Relaxed structures: Pbam Pb3O4(110) on Pnma SrGd2O4(100)

1 cell of Pb3O4(110) on 1 of SrGd2O4(100), with [001] along [010]; the film is strained by +0.3% and −0.2% in the plane and +0.2% along its normal. The learned potential PET-MAD placed the film on the substrate, for up to three pairs of terminations. DFT then relaxed up to 6 Å on each side of the interface, with the rest of the substrate held and the rest of the film rigid, and the same atoms of each slab alone.

The interface (16 Gd, 64 O, 24 Pb and 8 Sr atoms), relaxed in r2SCAN+rVV10:
112
Lattice="3.4505 0 0 0 11.9805 0 0 0 56" pbc="T T F"
Sr 0.867 7.939 7.009
O 2.589 9.642 7.243
O 2.587 6.229 7.922
Gd 0.861 10.694 8.453
O 0.863 0.871 8.633
Gd 0.864 4.712 8.654
O 2.589 3.558 9.243
O 0.864 8.555 9.435
Gd 2.588 1.353 9.895
O 2.588 11.008 9.999
Gd 2.589 7.381 10.061
O 0.861 5.789 10.518
O 0.863 2.147 11.412
Sr 0.864 10.271 11.75
Sr 2.588 4.106 11.798
O 2.588 8.071 12.142
O 2.588 11.764 12.95
Gd 0.863 7.316 13.429
Gd 0.863 1.348 13.514
O 0.863 5.039 13.533
O 2.588 2.597 14.154
O 0.863 9.384 14.368
O 2.588 6.941 14.989
Gd 2.588 10.633 15.009
Gd 2.588 4.664 15.093
O 0.863 0.216 15.572
O 0.863 3.839 16.415
Sr 2.588 1.79 16.774
Sr 0.863 7.78 16.775
O 2.588 9.829 17.134
O 2.588 6.207 17.977
Gd 0.863 4.642 18.541
Gd 0.863 10.654 18.456
O 0.863 0.951 18.56
O 2.588 3.394 19.181
O 0.863 8.587 19.396
Gd 2.588 7.338 20.036
O 2.588 11.03 20.016
Gd 2.588 1.326 20.12
O 0.863 5.774 20.599
O 0.863 2.148 21.452
Sr 2.588 4.262 21.779
Sr 0.863 10.112 21.77
O 2.589 8.16 22.157
O 2.589 11.768 23.052
Gd 0.863 1.38 23.557
O 0.865 4.979 23.576
Gd 0.865 7.354 23.651
O 2.588 2.547 24.305
O 0.864 9.533 24.299
O 2.59 6.877 24.981
Gd 2.589 10.688 24.961
Gd 2.594 4.702 25.115
O 0.864 0.222 25.637
O 0.865 3.927 26.6
Sr 2.577 1.923 26.752
Pb 2.542 5.395 28.415
O 0.839 0.929 28.451
O 2.557 8.022 28.936
Pb 2.542 11.2 28.886
O 2.561 3.34 29.756
O 0.834 5.799 30.061
Pb 0.834 7.964 30.241
Pb 0.835 1.995 30.269
O 0.842 10.19 30.534
O 2.56 0.608 30.727
O 2.565 8.145 31.732
Pb 2.562 4.605 31.903
O 0.836 3.011 32.127
Pb 2.566 10.453 32.187
O 0.844 9.137 33.958
Pb 2.574 1.607 34.091
Pb 2.571 7.577 34.144
O 2.569 4.05 34.456
O 2.571 11.488 35.467
O 0.846 2.006 35.618
Pb 0.843 4.144 35.874
Pb 0.845 10.138 35.876
O 0.843 6.285 36.134
O 2.569 8.786 36.286
O 2.569 4.245 37.294
Pb 2.569 0.714 37.614
Pb 2.567 6.675 37.658
O 0.844 11.136 37.796
O 0.844 5.281 39.574
Pb 2.574 9.732 39.708
Pb 2.571 3.721 39.76
O 2.569 0.194 40.073
O 2.571 7.633 41.084
O 0.846 10.131 41.235
Pb 0.843 0.289 41.491
Pb 0.845 6.282 41.493
O 0.843 2.43 41.751
O 2.569 4.931 41.902
O 2.569 0.389 42.911
Pb 2.569 8.839 43.23
Pb 2.567 2.819 43.275
O 0.844 7.281 43.412
O 0.851 1.423 45.211
Pb 2.579 5.88 45.321
Pb 2.577 11.836 45.344
O 2.573 8.28 45.684
O 2.574 3.766 46.728
O 0.85 6.229 46.869
Pb 0.85 2.378 47.149
Pb 0.85 8.39 47.138
O 0.853 10.598 47.376
O 2.575 1.003 47.509
O 2.576 8.565 48.472
Pb 2.579 4.918 48.767
Pb 2.576 10.951 48.826
O 0.852 3.445 48.976

The strained slab of Pbam Pb3O4(110) alone (32 O and 24 Pb atoms), relaxed in r2SCAN+rVV10:
56
Lattice="3.4505 0 0 0 11.9805 0 0 0 33.6" pbc="T T F"
O 0.845 1.016 6.512
Pb 2.571 5.489 6.654
Pb 2.57 11.522 6.734
O 2.57 7.853 7.011
O 2.571 3.442 7.982
O 0.845 5.836 8.104
Pb 0.846 2.071 8.341
Pb 0.845 8.034 8.348
O 0.845 10.188 8.621
O 2.571 0.678 8.759
O 2.57 8.143 9.802
Pb 2.571 4.588 10.125
Pb 2.57 10.522 10.169
O 0.846 3.026 10.273
O 0.846 9.148 12.072
Pb 2.576 1.618 12.206
Pb 2.573 7.588 12.258
O 2.571 4.061 12.571
O 2.573 11.499 13.582
O 0.848 2.017 13.733
Pb 0.845 4.155 13.989
Pb 0.847 10.149 13.991
O 0.845 6.296 14.249
O 2.571 8.797 14.4
O 2.571 4.256 15.409
Pb 2.571 0.725 15.729
Pb 2.569 6.686 15.773
O 0.846 11.147 15.911
O 0.846 5.293 17.689
Pb 2.576 9.743 17.823
Pb 2.573 3.732 17.875
O 2.571 0.205 18.188
O 2.573 7.644 19.198
O 0.848 10.142 19.35
Pb 0.845 0.3 19.606
Pb 0.847 6.293 19.607
O 0.845 2.441 19.865
O 2.571 4.942 20.017
O 2.571 0.4 21.026
Pb 2.571 8.85 21.345
Pb 2.569 2.83 21.39
O 0.846 7.292 21.527
O 0.853 1.435 23.326
Pb 2.581 5.891 23.436
Pb 2.579 11.847 23.459
O 2.575 8.291 23.799
O 2.576 3.777 24.842
O 0.852 6.24 24.984
Pb 0.853 2.389 25.264
Pb 0.852 8.401 25.253
O 0.855 10.609 25.491
O 2.577 1.014 25.623
O 2.578 8.576 26.587
Pb 2.581 4.929 26.881
Pb 2.578 10.963 26.941
O 0.854 3.456 27.091
